Relaxed structures from a DFT study of the etch step (*Si)GeF3 + H2O(g) → *SiH + GeF3(OH)(g) (H2O breaking the last Ge-Si back bond) on Si(111), with one H on each top Si atom

They can include metastable forms, forms that only their symmetry keeps from distorting, and reference structures, such as a clean host or a free molecule. Many lattices were held, and may come from another functional. Learned potentials proposed many of the starting structures, and made any amorphous part.

A slab (3 F, 1 Ge, 17 H and 54 Si atoms), relaxed in r2SCAN+rVV10 with the first 27 atoms held:
75
Lattice="11.531 0 0 -5.7655 9.9861 0 0 0 25" pbc="T T F"
H 1.922 1.11 6
H 5.765 1.11 6
H 9.609 1.11 6
H 0 4.438 6
H 3.844 4.438 6
H 7.687 4.438 6
H -1.922 7.767 6
H 1.922 7.767 6
H 5.766 7.767 6
Si 1.922 1.11 7.496
Si 5.765 1.11 7.496
Si 9.609 1.11 7.496
Si 0 4.438 7.496
Si 3.844 4.438 7.496
Si 7.687 4.438 7.496
Si -1.922 7.767 7.496
Si 1.922 7.767 7.496
Si 5.766 7.767 7.496
Si 0 0 8.28
Si 3.844 0 8.28
Si 7.687 0 8.28
Si -1.922 3.329 8.28
Si 1.922 3.329 8.28
Si 5.766 3.329 8.28
Si -3.844 6.657 8.28
Si 0 6.657 8.28
Si 3.844 6.657 8.28
Si -0.001 0.002 10.629
Si 7.686 0.002 10.63
Si -1.923 3.329 10.629
Si 1.918 3.328 10.628
Si 5.768 3.329 10.628
Si -3.839 6.662 10.626
Si -0.007 6.662 10.624
Si 3.844 6.664 10.628
Si -1.924 9.982 10.625
Si -0.002 2.221 11.42
Si 3.842 2.216 11.402
Si 7.688 2.22 11.422
Si -1.922 5.546 11.417
Si 1.916 5.553 11.399
Si 5.771 5.552 11.404
Si -3.847 8.878 11.418
Si 0 8.879 11.416
Si 3.844 8.881 11.42
Si 1.887 5.571 13.747
Si -0.002 2.221 13.772
Si 3.841 2.188 13.752
Si 7.688 2.223 13.772
Si -1.922 5.552 13.768
Si 5.796 5.57 13.753
Si -3.845 8.88 13.769
Si -0.001 8.881 13.767
Si 3.842 8.88 13.772
Si 3.84 4.445 14.381
Si 1.914 1.109 14.544
Si 5.771 1.111 14.54
Si 9.609 1.112 14.538
Si -0.007 4.436 14.541
Si 7.694 4.438 14.543
Si -1.921 7.771 14.532
Si 1.92 7.778 14.541
Si 5.764 7.778 14.543
H 1.932 1.111 16.036
H 5.754 1.113 16.033
H 9.61 1.112 16.031
H 0.01 4.453 16.033
H 7.687 4.45 16.035
H -1.918 7.77 16.026
H 1.913 7.756 16.032
H 5.769 7.76 16.035
Ge 3.831 4.441 16.743
F 2.534 3.547 17.459
F 5.253 3.757 17.454
F 3.712 6.005 17.472

A slab (3 F, 1 Ge, 19 H, 1 O and 54 Si atoms), relaxed in r2SCAN+rVV10 with the first 27 atoms held:
78
Lattice="11.531 0 0 -5.7655 9.9861 0 0 0 27.5" pbc="T T F"
H 1.922 1.11 6
H 5.765 1.11 6
H 9.609 1.11 6
H 0 4.438 6
H 3.844 4.438 6
H 7.687 4.438 6
H -1.922 7.767 6
H 1.922 7.767 6
H 5.766 7.767 6
Si 1.922 1.11 7.496
Si 5.765 1.11 7.496
Si 9.609 1.11 7.496
Si 0 4.438 7.496
Si 3.844 4.438 7.496
Si 7.687 4.438 7.496
Si -1.922 7.767 7.496
Si 1.922 7.767 7.496
Si 5.766 7.767 7.496
Si 0 0 8.28
Si 3.844 0 8.28
Si 7.687 0 8.28
Si -1.922 3.329 8.28
Si 1.922 3.329 8.28
Si 5.766 3.329 8.28
Si -3.844 6.657 8.28
Si 0 6.657 8.28
Si 3.844 6.657 8.28
Si 0 0.004 10.626
Si 7.686 -0.001 10.624
Si -1.917 3.327 10.627
Si 1.92 3.327 10.63
Si 5.767 3.332 10.633
Si 0.001 6.66 10.626
Si 3.848 6.656 10.633
Si 7.685 6.655 10.625
Si -1.919 9.984 10.625
Si 0.002 2.219 11.429
Si 3.844 2.217 11.412
Si 7.69 2.217 11.407
Si -1.921 5.548 11.399
Si 1.922 5.547 11.413
Si 5.769 5.548 11.438
Si -3.843 8.875 11.397
Si 0.002 8.877 11.416
Si 3.844 8.879 11.405
Si -1.914 5.55 13.74
Si -3.835 8.88 13.736
Si 3.842 8.882 13.75
Si 0.006 2.22 13.785
Si 3.843 2.195 13.766
Si 7.693 2.214 13.752
Si 1.901 5.556 13.768
Si 5.804 5.569 13.808
Si -0.001 8.874 13.767
Si 1.92 1.093 14.54
Si 5.777 1.107 14.531
Si 9.61 1.108 14.526
Si -0.013 4.44 14.542
Si 3.856 4.443 14.453
Si 7.721 4.422 14.529
Si -1.927 7.763 14.516
Si 1.928 7.775 14.531
Si 5.771 7.803 14.525
H 1.937 1.018 16.027
H 5.775 1.115 16.024
H 9.593 1.097 16.02
H 7.785 4.385 16.017
H -0.064 4.487 16.029
H -1.943 7.76 16.01
H 1.935 7.77 16.025
H 5.772 7.883 16.013
Ge 3.574 4.27 16.813
F 2.072 3.391 16.99
O 5.825 5.585 17.273
F 4.587 3.249 17.796
F 3.179 5.652 17.798
H 5.342 6.222 17.814
H 6.084 4.886 17.888

A slab (3 F, 1 Ge, 19 H, 1 O and 54 Si atoms), relaxed in r2SCAN+rVV10 with the first 27 atoms held:
78
Lattice="11.531 0 0 -5.7655 9.9861 0 0 0 27.5" pbc="T T F"
H 1.922 1.11 6
H 5.765 1.11 6
H 9.609 1.11 6
H 0 4.438 6
H 3.844 4.438 6
H 7.687 4.438 6
H -1.922 7.767 6
H 1.922 7.767 6
H 5.766 7.767 6
Si 1.922 1.11 7.496
Si 5.765 1.11 7.496
Si 9.609 1.11 7.496
Si 0 4.438 7.496
Si 3.844 4.438 7.496
Si 7.687 4.438 7.496
Si -1.922 7.767 7.496
Si 1.922 7.767 7.496
Si 5.766 7.767 7.496
Si 0 0 8.28
Si 3.844 0 8.28
Si 7.687 0 8.28
Si -1.922 3.329 8.28
Si 1.922 3.329 8.28
Si 5.766 3.329 8.28
Si -3.844 6.657 8.28
Si 0 6.657 8.28
Si 3.844 6.657 8.28
Si 0 0.001 10.627
Si 3.844 0 10.629
Si 7.689 0.001 10.628
Si -1.921 3.329 10.628
Si 1.922 3.328 10.629
Si 5.766 3.329 10.629
Si -3.841 6.658 10.627
Si 0.001 6.658 10.626
Si 3.845 6.658 10.628
Si 0 2.219 11.414
Si 3.844 2.219 11.418
Si 7.688 2.22 11.414
Si -1.919 5.547 11.411
Si 1.923 5.548 11.411
Si 5.768 5.548 11.411
Si -3.843 8.876 11.412
Si 0.002 8.877 11.412
Si 3.845 8.877 11.414
Si 0.001 2.218 13.765
Si 3.834 2.221 13.772
Si 7.695 2.227 13.765
Si -1.916 5.548 13.759
Si 1.919 5.55 13.761
Si 5.773 5.551 13.76
Si -3.843 8.875 13.761
Si 0.002 8.867 13.762
Si 3.846 8.877 13.764
Si 1.917 1.103 14.533
Si 5.767 1.108 14.498
Si 9.612 1.108 14.527
Si 0.003 4.436 14.528
Si 3.847 4.448 14.51
Si 7.695 4.446 14.527
Si -1.923 7.765 14.525
Si 1.927 7.766 14.528
Si 5.768 7.767 14.528
H 1.913 1.094 16.026
H 5.767 1.074 16.004
H 9.608 1.11 16.022
H 0.002 4.439 16.022
H 3.841 4.477 16.003
H 7.705 4.452 16.019
H -1.925 7.766 16.02
H 1.925 7.764 16.022
H 5.77 7.763 16.023
H 5.915 2.479 17.161
O 5.986 3.222 17.781
F 3.198 2.636 17.922
F 4.108 5.183 18.549
Ge 4.494 3.526 18.598
F 4.571 3.115 20.247

A slab (3 F, 1 Ge, 19 H, 1 O and 54 Si atoms), relaxed in r2SCAN+rVV10 with the first 27 atoms held:
78
Lattice="11.531 0 0 -5.7655 9.9861 0 0 0 27.5" pbc="T T F"
H 1.922 1.11 6
H 5.765 1.11 6
H 9.609 1.11 6
H 0 4.438 6
H 3.844 4.438 6
H 7.687 4.438 6
H -1.922 7.767 6
H 1.922 7.767 6
H 5.766 7.767 6
Si 1.922 1.11 7.496
Si 5.765 1.11 7.496
Si 9.609 1.11 7.496
Si 0 4.438 7.496
Si 3.844 4.438 7.496
Si 7.687 4.438 7.496
Si -1.922 7.767 7.496
Si 1.922 7.767 7.496
Si 5.766 7.767 7.496
Si 0 0 8.28
Si 3.844 0 8.28
Si 7.687 0 8.28
Si -1.922 3.329 8.28
Si 1.922 3.329 8.28
Si 5.766 3.329 8.28
Si -3.844 6.657 8.28
Si 0 6.657 8.28
Si 3.844 6.657 8.28
Si 0 0.004 10.626
Si -1.918 3.326 10.627
Si 1.92 3.327 10.631
Si 5.766 3.332 10.633
Si 0.001 6.66 10.626
Si 3.848 6.655 10.633
Si 7.684 6.655 10.625
Si -1.919 9.985 10.626
Si 1.921 9.985 10.624
Si 0.002 2.219 11.427
Si 3.844 2.218 11.415
Si 7.689 2.216 11.406
Si -1.922 5.548 11.399
Si 1.923 5.547 11.415
Si 5.769 5.548 11.44
Si -3.843 8.875 11.398
Si 0.002 8.877 11.416
Si 3.844 8.878 11.405
Si -1.914 5.549 13.741
Si -3.835 8.88 13.738
Si 3.843 8.88 13.75
Si 0.005 2.219 13.784
Si 3.843 2.194 13.77
Si 7.693 2.213 13.751
Si 1.901 5.555 13.771
Si 5.805 5.569 13.811
Si 0 8.875 13.768
Si 1.919 1.092 14.542
Si 5.778 1.108 14.533
Si 9.61 1.106 14.525
Si -0.013 4.438 14.543
Si 3.857 4.443 14.457
Si 7.722 4.42 14.53
Si -1.925 7.763 14.517
Si 1.929 7.774 14.532
Si 5.77 7.803 14.528
H 1.932 1.024 16.029
H 5.778 1.114 16.026
H 9.593 1.096 16.019
H 7.789 4.377 16.018
H -0.063 4.482 16.03
H -1.935 7.758 16.011
H 1.934 7.771 16.026
H 5.768 7.886 16.015
Ge 3.58 4.284 16.82
F 2.08 3.404 17.004
O 5.837 5.603 17.274
F 4.599 3.276 17.811
F 3.197 5.672 17.801
H 5.336 6.201 17.844
H 6.102 4.878 17.854

A slab (3 F, 1 Ge, 19 H, 1 O and 54 Si atoms), relaxed in r2SCAN+rVV10 with the first 27 atoms held:
78
Lattice="11.531 0 0 -5.7655 9.9861 0 0 0 27.5" pbc="T T F"
H 1.922 1.11 6
H 5.765 1.11 6
H 9.609 1.11 6
H 0 4.438 6
H 3.844 4.438 6
H 7.687 4.438 6
H -1.922 7.767 6
H 1.922 7.767 6
H 5.766 7.767 6
Si 1.922 1.11 7.496
Si 5.765 1.11 7.496
Si 9.609 1.11 7.496
Si 0 4.438 7.496
Si 3.844 4.438 7.496
Si 7.687 4.438 7.496
Si -1.922 7.767 7.496
Si 1.922 7.767 7.496
Si 5.766 7.767 7.496
Si 0 0 8.28
Si 3.844 0 8.28
Si 7.687 0 8.28
Si -1.922 3.329 8.28
Si 1.922 3.329 8.28
Si 5.766 3.329 8.28
Si -3.844 6.657 8.28
Si 0 6.657 8.28
Si 3.844 6.657 8.28
Si -1.922 3.33 10.617
Si 1.923 3.328 10.629
Si 5.765 3.326 10.629
Si -3.84 6.663 10.629
Si -0.003 6.665 10.629
Si 3.845 6.66 10.629
Si -5.761 9.982 10.628
Si -1.923 9.98 10.633
Si 1.92 9.983 10.629
Si -0.004 2.219 11.396
Si 3.843 2.212 11.419
Si 7.693 2.219 11.398
Si -1.92 5.545 11.403
Si 5.77 5.548 11.408
Si 1.92 5.551 11.407
Si -3.842 8.877 11.439
Si -0.001 8.88 11.436
Si 3.845 8.878 11.413
Si -0.004 2.221 13.736
Si 7.694 2.221 13.738
Si -1.921 5.553 13.745
Si 3.842 2.179 13.778
Si 1.89 5.568 13.76
Si 5.798 5.564 13.76
Si -3.837 8.876 13.801
Si -0.006 8.88 13.796
Si 3.846 8.879 13.763
Si 3.842 4.438 14.404
Si 1.893 1.116 14.544
Si 5.793 1.12 14.544
Si 9.611 1.115 14.514
Si -0.013 4.429 14.522
Si 7.705 4.429 14.524
Si 1.928 7.78 14.542
Si 5.761 7.774 14.546
Si -1.92 7.751 14.557
H 9.612 1.127 16.008
H 1.813 1.18 16.028
H 5.863 1.185 16.03
H -0.005 4.426 16.015
H 7.707 4.426 16.016
H -1.914 7.649 16.041
H 5.741 7.748 16.039
H 1.942 7.76 16.035
Ge 3.86 4.431 16.786
O 3.725 0.006 17.166
H 3.701 0.937 17.428
F 3.653 2.858 17.522
F 5.32 4.983 17.529
F 2.629 5.358 17.569
H -1.445 9.576 17.797

A slab (3 F, 1 Ge, 19 H, 1 O and 54 Si atoms), relaxed in r2SCAN+rVV10 with the first 27 atoms held:
78
Lattice="11.531 0 0 -5.7655 9.9861 0 0 0 27.5" pbc="T T F"
H 1.922 1.11 6
H 5.765 1.11 6
H 9.609 1.11 6
H 0 4.438 6
H 3.844 4.438 6
H 7.687 4.438 6
H -1.922 7.767 6
H 1.922 7.767 6
H 5.766 7.767 6
Si 1.922 1.11 7.496
Si 5.765 1.11 7.496
Si 9.609 1.11 7.496
Si 0 4.438 7.496
Si 3.844 4.438 7.496
Si 7.687 4.438 7.496
Si -1.922 7.767 7.496
Si 1.922 7.767 7.496
Si 5.766 7.767 7.496
Si 0 0 8.28
Si 3.844 0 8.28
Si 7.687 0 8.28
Si -1.922 3.329 8.28
Si 1.922 3.329 8.28
Si 5.766 3.329 8.28
Si -3.844 6.657 8.28
Si 0 6.657 8.28
Si 3.844 6.657 8.28
Si 7.686 0.001 10.628
Si -1.922 3.329 10.629
Si 1.918 3.331 10.63
Si 5.768 3.326 10.629
Si -3.838 6.656 10.627
Si -0.006 6.662 10.629
Si 3.842 6.658 10.629
Si -5.761 9.984 10.622
Si -1.922 9.981 10.627
Si 0 2.214 11.408
Si 3.842 2.215 11.405
Si 7.69 2.218 11.418
Si -1.92 5.545 11.425
Si 5.769 5.548 11.407
Si 1.915 5.553 11.415
Si -3.844 8.873 11.414
Si 0 8.88 11.423
Si 3.848 8.879 11.402
Si 3.846 8.879 13.744
Si 0.001 2.212 13.753
Si 3.839 2.182 13.756
Si 7.69 2.218 13.77
Si -1.916 5.548 13.779
Si 1.881 5.574 13.772
Si 5.798 5.562 13.76
Si -3.835 8.867 13.762
Si -0.003 8.878 13.775
Si 3.838 4.441 14.394
Si 1.91 1.095 14.533
Si 5.773 1.11 14.539
Si 9.614 1.105 14.523
Si -0.007 4.415 14.546
Si 7.699 4.431 14.545
Si -1.918 7.764 14.549
Si 1.932 7.794 14.538
Si 5.763 7.778 14.528
H 1.917 1.091 16.024
H 5.754 1.13 16.033
H 9.618 1.092 16.017
H 0.003 4.376 16.033
H 7.688 4.44 16.037
H -1.936 7.777 16.039
H 1.976 7.845 16.022
H 5.753 7.763 16.022
Ge 3.778 4.42 16.767
F 2.647 3.31 17.464
F 3.283 5.921 17.512
O 0.428 6.566 17.531
F 5.259 4.063 17.582
H 1.363 6.391 17.704
H -0.034 6.159 18.271

A slab (3 F, 1 Ge, 19 H, 1 O and 54 Si atoms), relaxed in r2SCAN+rVV10 with the first 27 atoms held:
78
Lattice="11.531 0 0 -5.7655 9.9861 0 0 0 27.5" pbc="T T F"
H 1.922 1.11 6
H 5.765 1.11 6
H 9.609 1.11 6
H 0 4.438 6
H 3.844 4.438 6
H 7.687 4.438 6
H -1.922 7.767 6
H 1.922 7.767 6
H 5.766 7.767 6
Si 1.922 1.11 7.496
Si 5.765 1.11 7.496
Si 9.609 1.11 7.496
Si 0 4.438 7.496
Si 3.844 4.438 7.496
Si 7.687 4.438 7.496
Si -1.922 7.767 7.496
Si 1.922 7.767 7.496
Si 5.766 7.767 7.496
Si 0 0 8.28
Si 3.844 0 8.28
Si 7.687 0 8.28
Si -1.922 3.329 8.28
Si 1.922 3.329 8.28
Si 5.766 3.329 8.28
Si -3.844 6.657 8.28
Si 0 6.657 8.28
Si 3.844 6.657 8.28
Si 0.001 -0.001 10.627
Si -1.921 3.33 10.628
Si 1.919 3.329 10.629
Si 5.767 3.33 10.629
Si -3.838 6.659 10.628
Si -0.005 6.661 10.627
Si 3.847 6.659 10.629
Si -1.926 9.983 10.627
Si 1.919 9.984 10.623
Si -0.001 2.218 11.415
Si 3.843 2.217 11.408
Si 7.689 2.215 11.406
Si -1.92 5.546 11.423
Si 5.773 5.55 11.415
Si 1.92 5.552 11.405
Si -3.846 8.875 11.423
Si -0.002 8.88 11.414
Si 3.842 8.879 11.407
Si 0 2.217 13.766
Si 3.841 2.187 13.762
Si 7.69 2.216 13.75
Si -1.92 5.55 13.775
Si 1.893 5.573 13.758
Si 5.807 5.569 13.772
Si -3.846 8.871 13.776
Si -0.012 8.876 13.763
Si 3.841 8.879 13.752
Si 3.848 4.445 14.402
Si 1.911 1.102 14.542
Si 5.777 1.107 14.53
Si 9.608 1.107 14.522
Si -0.002 4.431 14.538
Si 7.706 4.418 14.541
Si -1.925 7.766 14.548
Si 1.919 7.787 14.533
Si 5.753 7.784 14.545
H 1.92 1.106 16.033
H 5.77 1.121 16.025
H 9.601 1.104 16.016
H 0.023 4.434 16.031
H 7.727 4.366 16.026
H -1.909 7.774 16.039
H 1.916 7.782 16.024
H 5.721 7.789 16.034
Ge 3.843 4.486 16.777
F 5.393 4.205 17.536
F 3.37 5.983 17.505
F 2.833 3.316 17.553
O 7.37 6.336 17.594
H 6.741 5.621 17.764
H 7.3 6.906 18.366
